Relaxed point defects in BiTaO4 (P-1)

Each is one defect in a periodic cell, named by the atoms that it adds and removes. Nearby atoms may have rearranged, and its site needn't be the most stable one. Unless it was free, the lattice is the bulk crystal's, which may come from another functional.

One interstitial Br atom (Bi12BrO48Ta12, charge -1), loosely relaxed in r2SCAN:
73
Lattice="-5.6038 -1.6918 7.6245 -6.0509 7.6861 -0.0129 -5.1166 -5.9762 -7.5901" pbc="T T T"
O -9.105 -0.9 -7.262
O -5.474 -5.164 -6.526
Ta -6.84 -3.786 -6.093
O -8.597 -3.076 -5.636
Ta -9.575 -1.367 -5.333
O -10.716 0.258 -5.12
O -7.994 -0.34 -4.909
Bi -10.026 2.283 -4.647
O -6.441 -4.233 -4.196
O -9.882 -1.812 -3.482
O -4.397 -1.747 -3.452
Bi -6.645 -0.528 -2.984
Bi -12.27 -0.618 -2.935
O -8.229 -5.82 -2.774
O -8.699 1.807 -2.813
O -11.567 1.412 -2.492
O -5.963 1.474 -2.496
Ta -6.733 -4.674 -2.315
Ta -7.156 3.027 -2.309
O -8.408 4.568 -2.279
O -7.736 -2.991 -2.115
O -10.549 -3.842 -1.748
O -5.066 -3.825 -1.635
O -12.807 -2.624 -1.589
Ta -9.467 -2.289 -1.55
O -5.826 4.169 -1.553
Ta -3.912 -2.322 -1.518
O -13.908 -0.494 -1.381
O -8.238 -0.522 -1.346
O -10.802 -0.861 -1.158
O -5.267 -0.906 -1.062
O -2.593 -0.727 -1.135
Bi -9.363 -6.596 -0.879
Bi -9.725 1.136 -0.943
Bi -4.166 0.956 -0.502
O -7.231 -5.125 -0.402
O -7.68 2.485 -0.401
O -9.214 -2.562 0.333
O -9.644 5.023 0.368
Bi -12.612 -1.198 0.818
Bi -7.112 -1.197 0.816
Bi -7.445 6.477 0.806
O -11.565 0.915 0.995
O -5.92 0.87 1.099
O -2.957 0.399 1.348
O -14.077 0.426 1.384
O -8.5 0.454 1.364
Ta -7.318 2.235 1.496
Ta -12.975 2.266 1.462
O -11.351 -3.951 1.569
O -6.194 3.747 1.629
O -11.774 3.709 1.694
O -8.716 -4.845 2.031
O -9.069 2.915 2.077
Ta -9.655 -3.077 2.285
Ta -10.06 4.659 2.269
O -10.791 -1.421 2.426
O -7.947 -2.324 2.534
O -5.239 -1.451 2.506
O -8.522 5.693 2.712
Bi -10.249 0.812 2.836
Bi -4.652 0.55 3.181
O -12.504 1.736 3.412
O -6.898 1.758 3.472
O -10.32 4.253 4.182
Br -8.596 -0.631 4.487
Bi -6.492 -2.495 4.73
O -5.845 -0.347 5.056
O -9.233 1.913 5.056
Ta -7.287 1.53 5.389
Ta -9.778 3.569 6.034
O -11.281 5.046 6.537
O -7.64 0.687 7.145

One interstitial Br atom (Bi12BrO48Ta12, charge +1), loosely relaxed in r2SCAN:
73
Lattice="-5.6038 -1.6918 7.6245 -6.0509 7.6861 -0.0129 -5.1166 -5.9762 -7.5901" pbc="T T T"
O -9.096 -0.883 -7.196
O -5.491 -5.128 -6.476
Ta -6.894 -3.78 -6.095
O -8.64 -3.068 -5.534
Ta -9.611 -1.362 -5.264
O -10.789 0.274 -5.097
O -8.065 -0.268 -4.845
Bi -10.086 2.302 -4.657
O -6.434 -4.194 -4.159
O -4.322 -1.77 -3.468
O -9.912 -1.809 -3.426
Bi -6.662 -0.615 -2.994
Bi -12.298 -0.61 -2.939
O -8.71 1.914 -2.78
O -8.269 -5.736 -2.737
O -11.592 1.415 -2.504
O -5.969 1.398 -2.491
Ta -6.725 -4.64 -2.319
Ta -7.161 2.98 -2.324
O -8.182 4.712 -2.094
O -7.696 -2.934 -2.048
O -4.993 -3.824 -1.654
O -5.475 3.916 -1.707
O -10.516 -3.803 -1.605
Ta -3.882 -2.303 -1.488
Ta -9.44 -2.219 -1.489
O -13.887 -0.481 -1.35
O -8.252 -0.475 -1.374
O -2.663 -0.553 -1.241
O -10.846 -0.87 -1.112
O -5.276 -0.936 -1.085
Bi -9.287 -6.53 -0.852
Bi -9.771 1.164 -0.91
Bi -4.153 1.082 -0.742
O -7.234 -5.116 -0.388
O -7.644 2.563 -0.405
O -9.204 -2.521 0.38
O -9.617 5.097 0.394
Bi -7.036 -1.094 0.737
Bi -12.656 -1.16 0.887
Bi -7.492 6.493 0.906
O -11.571 0.952 1.001
O -5.939 0.912 1.093
O -8.556 0.537 1.237
O -14.096 0.476 1.386
O -2.966 0.453 1.365
Ta -13.001 2.317 1.473
Ta -7.336 2.281 1.49
O -11.412 -3.897 1.641
O -11.779 3.742 1.69
O -6.225 3.805 1.655
O -8.734 -4.78 1.997
O -9.078 2.956 2.096
Ta -9.769 -3.102 2.253
Ta -10.103 4.683 2.313
O -10.851 -1.393 2.398
O -7.943 -2.286 2.531
O -5.249 -1.42 2.471
Bi -10.299 0.846 2.765
O -8.56 5.762 2.769
Bi -4.552 0.59 2.988
O -12.519 1.756 3.414
O -6.884 1.748 3.473
Br -8.393 -0.866 3.797
O -10.345 4.229 4.204
Bi -6.522 -2.577 4.87
O -8.86 0.555 5.076
O -5.971 -0.33 5.239
Ta -7.047 1.386 5.371
O -8.082 3.062 5.634
Ta -9.866 3.654 6.146
O -11.3 5.015 6.618
O -7.632 0.805 7.247

One interstitial Br atom (Bi12BrO48Ta12, charge +3), loosely relaxed in r2SCAN:
73
Lattice="-5.6038 -1.6918 7.6245 -6.0509 7.6861 -0.0129 -5.1166 -5.9762 -7.5901" pbc="T T T"
O -9.152 -0.777 -7.177
O -5.453 -5.18 -6.5
Ta -6.894 -3.861 -6.144
O -8.58 -3.03 -5.54
Ta -9.591 -1.391 -5.184
O -10.839 0.246 -5.021
O -8.115 -0.207 -4.82
Bi -10.101 2.249 -4.665
O -6.445 -4.268 -4.162
O -4.322 -1.87 -3.423
O -9.893 -1.836 -3.39
Bi -12.268 -0.632 -2.978
Bi -6.697 -0.612 -2.991
O -8.733 1.858 -2.771
O -8.273 -5.746 -2.727
O -11.575 1.362 -2.475
O -6.004 1.384 -2.436
Ta -6.714 -4.642 -2.313
Ta -7.257 2.949 -2.255
O -8.199 4.687 -2.073
O -7.727 -3.008 -2.007
O -5.43 3.859 -1.736
O -4.997 -3.863 -1.601
O -10.615 -3.815 -1.629
Ta -3.88 -2.334 -1.508
Ta -9.464 -2.305 -1.394
O -13.939 -0.509 -1.378
O -2.72 -0.528 -1.386
O -8.269 -0.535 -1.286
O -10.855 -0.935 -1.072
O -5.292 -0.941 -1.077
Bi -9.237 -6.46 -0.879
Bi -9.831 1.111 -0.928
Bi -4.146 1.135 -0.926
O -7.204 -5.242 -0.363
O -7.67 2.58 -0.382
O -9.175 -2.715 0.439
O -9.597 5.182 0.397
Bi -6.796 -1.047 0.648
Bi -12.725 -1.171 0.928
Bi -7.457 6.478 0.902
O -5.834 0.959 1.026
O -11.449 0.836 1.154
O -2.931 0.434 1.332
O -8.286 0.565 1.273
O -14.092 0.489 1.377
Ta -12.789 2.202 1.489
Ta -7.239 2.342 1.51
O -11.274 -4.084 1.632
O -11.681 3.721 1.632
O -6.153 3.873 1.585
Br -9.725 -0.457 2.017
O -8.945 3.088 2.114
O -8.453 -4.743 2.194
Ta -9.685 -3.339 2.303
Ta -10.077 4.782 2.268
O -5.258 -1.372 2.46
O -11.063 -1.693 2.586
O -8.491 -1.656 2.692
O -8.557 5.832 2.816
Bi -4.508 0.646 2.973
O -6.83 1.796 3.42
O -12.437 1.769 3.494
Bi -10.116 1.829 3.792
O -10.442 4.146 4.114
Bi -6.755 -2.326 4.708
O -8.741 0.278 4.834
O -6.003 -0.319 5.094
Ta -7.141 1.307 5.3
O -8.382 2.911 5.417
Ta -9.985 3.794 6.222
O -11.482 5.032 6.432
O -7.657 0.796 7.201

One interstitial Br atom (Bi12BrO48Ta12, charge +5), loosely relaxed in r2SCAN:
73
Lattice="-5.6038 -1.6918 7.6245 -6.0509 7.6861 -0.0129 -5.1166 -5.9762 -7.5901" pbc="T T T"
O -9.03 -0.823 -7.2
O -5.452 -5.134 -6.466
Ta -6.935 -3.879 -6.179
O -8.682 -3.084 -5.674
Ta -9.551 -1.378 -5.306
O -10.761 0.294 -5.116
O -8.057 -0.241 -4.849
Bi -10.051 2.296 -4.585
O -6.572 -4.227 -4.216
O -4.416 -1.706 -3.462
O -9.813 -1.794 -3.418
Bi -6.823 -0.532 -2.953
Bi -12.28 -0.578 -2.947
O -8.676 1.789 -2.769
O -8.248 -5.843 -2.706
O -11.566 1.426 -2.519
O -5.995 1.417 -2.416
Ta -6.776 -4.656 -2.347
Ta -7.199 3.005 -2.323
O -8.274 4.668 -2.068
O -7.729 -2.96 -2.021
O -2.764 -0.409 -1.801
O -5.024 -3.835 -1.697
O -5.484 3.911 -1.713
O -10.541 -3.842 -1.603
Ta -3.935 -2.366 -1.479
Ta -9.477 -2.25 -1.535
O -13.768 -0.542 -1.242
O -8.243 -0.508 -1.199
O -10.837 -0.884 -1.127
O -5.245 -0.879 -0.959
Bi -9.801 1.173 -0.889
Bi -9.235 -6.595 -0.775
Bi -4.433 1.195 -0.469
O -7.222 -5.104 -0.378
O -7.621 2.549 -0.371
O -9.571 5.156 0.369
O -9.163 -2.474 0.451
Bi -7.106 -1.036 0.745
Bi -12.714 -1.068 0.846
Bi -7.288 6.462 0.906
O -11.521 1.01 1.044
O -5.92 0.905 1.073
O -2.991 0.438 1.173
O -14.12 0.546 1.365
O -8.502 0.577 1.397
Ta -7.308 2.34 1.517
Ta -12.939 2.371 1.478
O -11.475 -3.892 1.571
O -6.21 3.888 1.625
O -11.732 3.79 1.764
O -8.653 -4.64 2.08
Ta -9.86 -3.159 2.081
O -9.034 3.013 2.109
Ta -9.987 4.764 2.248
O -5.235 -1.442 2.571
O -10.608 -1.318 2.615
O -8.483 5.863 2.709
Bi -10.206 1.035 2.792
O -8.185 -1.956 3.118
Bi -4.541 0.563 3.122
O -12.567 1.768 3.434
O -6.727 1.76 3.431
O -10.193 4.301 4.195
Br -9.261 -1.475 4.379
Bi -6.238 -2.527 4.564
O -8.657 0.167 4.551
O -5.902 -0.369 5.029
Ta -7.018 1.292 5.325
O -8.194 2.842 5.492
Ta -9.852 3.61 6.123
O -11.263 5.031 6.526
O -7.627 0.699 7.114

One interstitial Br atom (Bi12BrO48Ta12, atomic moments summing to 0.9 μB), loosely relaxed in r2SCAN:
73
Lattice="-5.6038 -1.6918 7.6245 -6.0509 7.6861 -0.0129 -5.1166 -5.9762 -7.5901" pbc="T T T"
O -9.088 -0.925 -7.27
O -5.473 -5.17 -6.519
Ta -6.846 -3.797 -6.1
O -8.598 -3.079 -5.633
Ta -9.571 -1.376 -5.312
O -10.722 0.256 -5.126
O -8.008 -0.322 -4.914
Bi -10.041 2.269 -4.643
O -6.451 -4.242 -4.202
O -9.868 -1.816 -3.462
O -4.419 -1.736 -3.45
Bi -6.68 -0.534 -2.962
Bi -12.269 -0.623 -2.943
O -8.228 -5.827 -2.765
O -8.702 1.793 -2.812
O -11.563 1.414 -2.489
O -5.97 1.459 -2.486
Ta -6.732 -4.673 -2.317
Ta -7.166 3.006 -2.321
O -8.379 4.591 -2.27
O -7.727 -2.982 -2.11
O -10.525 -3.843 -1.691
O -12.829 -2.65 -1.713
O -5.053 -3.832 -1.647
O -5.783 4.119 -1.588
Ta -9.45 -2.277 -1.519
Ta -3.909 -2.324 -1.523
O -13.898 -0.517 -1.37
O -8.235 -0.523 -1.31
O -2.602 -0.707 -1.168
O -10.803 -0.874 -1.143
O -5.281 -0.92 -1.053
Bi -9.336 -6.606 -0.87
Bi -9.748 1.145 -0.945
Bi -4.182 0.939 -0.509
O -7.248 -5.111 -0.405
O -7.68 2.501 -0.405
O -9.164 -2.553 0.371
O -9.647 5.032 0.369
Bi -12.644 -1.168 0.814
Bi -7.112 -1.177 0.835
Bi -7.44 6.47 0.809
O -11.582 0.941 0.96
O -5.911 0.868 1.08
O -2.962 0.401 1.337
O -14.104 0.458 1.367
O -8.502 0.477 1.356
Ta -7.311 2.244 1.486
Ta -12.997 2.297 1.462
O -11.366 -3.938 1.58
O -6.191 3.758 1.632
O -11.798 3.738 1.709
O -8.701 -4.765 2.043
O -9.059 2.925 2.072
Ta -9.722 -3.057 2.289
Ta -10.055 4.664 2.265
O -10.807 -1.389 2.395
O -5.234 -1.455 2.535
O -8.005 -2.197 2.658
O -8.528 5.705 2.716
Bi -10.294 0.849 2.761
Bi -4.617 0.545 3.16
O -12.532 1.722 3.396
O -6.859 1.735 3.457
O -10.309 4.198 4.181
Br -8.651 -0.61 4.412
Bi -6.458 -2.524 4.749
O -5.869 -0.342 5.073
O -9.142 1.787 5.095
Ta -7.188 1.461 5.376
Ta -9.779 3.54 6.046
O -11.261 5.013 6.541
O -7.617 0.67 7.143

One interstitial Br atom (Bi12BrO48Ta12, charge +2, atomic moments summing to 0.9 μB), loosely relaxed in r2SCAN:
73
Lattice="-5.6038 -1.6918 7.6245 -6.0509 7.6861 -0.0129 -5.1166 -5.9762 -7.5901" pbc="T T T"
O -9.098 -0.822 -7.171
O -5.441 -5.139 -6.499
Ta -6.851 -3.776 -6.135
O -8.556 -3.006 -5.511
Ta -9.586 -1.363 -5.176
O -10.84 0.261 -5.053
O -8.124 -0.178 -4.8
Bi -10.1 2.278 -4.678
O -6.438 -4.282 -4.161
O -4.405 -1.878 -3.405
O -9.919 -1.824 -3.389
Bi -12.281 -0.648 -2.96
Bi -6.695 -0.611 -2.977
O -8.737 1.845 -2.765
O -8.269 -5.784 -2.739
O -11.607 1.345 -2.424
O -6.002 1.391 -2.416
Ta -6.738 -4.659 -2.313
Ta -7.272 2.937 -2.269
O -7.749 -3.005 -2.074
O -8.247 4.658 -2.128
O -5.455 3.899 -1.747
O -5.023 -3.881 -1.582
O -10.602 -3.836 -1.622
Ta -3.909 -2.344 -1.513
Ta -9.458 -2.314 -1.395
O -2.736 -0.55 -1.438
O -8.291 -0.557 -1.29
O -13.901 -0.513 -1.348
O -10.871 -0.96 -1.071
O -5.309 -0.958 -1.042
Bi -9.283 -6.485 -0.872
Bi -9.86 1.091 -0.919
Bi -4.128 1.106 -0.904
O -7.318 -5.117 -0.358
O -7.65 2.61 -0.387
O -9.139 -2.691 0.443
O -9.583 5.164 0.387
Bi -6.832 -1.084 0.727
Bi -12.724 -1.147 0.91
O -11.617 0.915 0.921
Bi -7.445 6.519 0.897
O -5.828 0.965 1.046
O -8.279 0.585 1.242
O -14.142 0.481 1.346
O -2.92 0.462 1.321
Ta -12.861 2.25 1.467
Ta -7.222 2.344 1.501
O -11.259 -4.03 1.631
O -6.136 3.873 1.582
O -11.71 3.74 1.667
Br -9.758 -0.385 2.012
O -8.953 3.073 2.099
O -8.58 -4.833 2.2
Ta -10.056 4.777 2.259
Ta -9.6 -3.254 2.353
O -5.217 -1.361 2.452
O -11.051 -1.662 2.626
O -8.097 -2.056 2.81
O -8.54 5.827 2.797
Bi -4.468 0.659 2.954
O -6.845 1.806 3.421
O -12.434 1.729 3.452
Bi -10.11 1.826 3.796
O -10.388 4.17 4.125
Bi -6.746 -2.367 4.649
O -8.755 0.29 4.845
O -6.027 -0.335 5.071
Ta -7.139 1.3 5.295
O -8.351 2.918 5.435
Ta -9.974 3.796 6.243
O -11.403 5.06 6.527
O -7.654 0.793 7.198

One interstitial Br atom (Bi12BrO48Ta12, charge +4, atomic moments summing to 0.9 μB), loosely relaxed in r2SCAN:
73
Lattice="-5.6038 -1.6918 7.6245 -6.0509 7.6861 -0.0129 -5.1166 -5.9762 -7.5901" pbc="T T T"
O -9.142 -0.778 -7.161
O -5.458 -5.179 -6.504
Ta -6.902 -3.863 -6.145
O -8.585 -3.041 -5.524
Ta -9.587 -1.4 -5.176
O -10.832 0.237 -5.033
O -8.089 -0.236 -4.812
Bi -10.112 2.243 -4.661
O -6.439 -4.261 -4.166
O -4.323 -1.861 -3.441
O -9.91 -1.828 -3.379
Bi -12.273 -0.631 -2.987
Bi -6.714 -0.589 -2.968
O -8.734 1.859 -2.784
O -8.277 -5.737 -2.728
O -11.574 1.367 -2.49
O -6.006 1.387 -2.426
Ta -6.717 -4.631 -2.32
Ta -7.268 2.946 -2.255
O -8.196 4.688 -2.074
O -7.721 -2.987 -2.012
O -5.432 3.875 -1.739
O -4.991 -3.861 -1.62
O -10.625 -3.805 -1.621
Ta -3.876 -2.335 -1.53
Ta -9.473 -2.3 -1.397
O -13.928 -0.504 -1.355
O -2.732 -0.524 -1.396
O -8.259 -0.524 -1.316
O -5.317 -0.952 -1.094
O -10.845 -0.924 -1.049
Bi -9.231 -6.45 -0.865
Bi -9.85 1.133 -0.94
Bi -4.136 1.144 -0.932
O -7.184 -5.249 -0.366
O -7.687 2.565 -0.381
O -9.609 5.19 0.384
O -9.173 -2.669 0.453
Bi -6.773 -1.095 0.629
Bi -12.733 -1.163 0.909
Bi -7.456 6.487 0.894
O -5.885 0.921 1.016
O -11.428 0.813 1.162
O -2.933 0.438 1.336
O -8.338 0.502 1.26
O -14.082 0.481 1.382
Ta -12.765 2.185 1.484
Ta -7.243 2.337 1.504
O -11.271 -4.078 1.624
O -11.668 3.709 1.63
O -6.142 3.84 1.582
Br -9.693 -0.438 2.142
O -8.952 3.074 2.109
O -8.441 -4.76 2.176
Ta -10.068 4.785 2.246
Ta -9.673 -3.372 2.284
O -5.258 -1.383 2.455
O -11.035 -1.67 2.58
O -8.489 -1.656 2.714
O -8.55 5.826 2.813
Bi -4.511 0.64 2.978
O -6.853 1.771 3.411
O -12.414 1.777 3.501
Bi -10.116 1.885 3.809
O -10.44 4.148 4.114
Bi -6.744 -2.324 4.714
O -8.759 0.289 4.843
O -6.006 -0.311 5.097
Ta -7.149 1.305 5.298
O -8.395 2.92 5.406
Ta -9.976 3.807 6.246
O -11.473 5.044 6.437
O -7.67 0.803 7.201
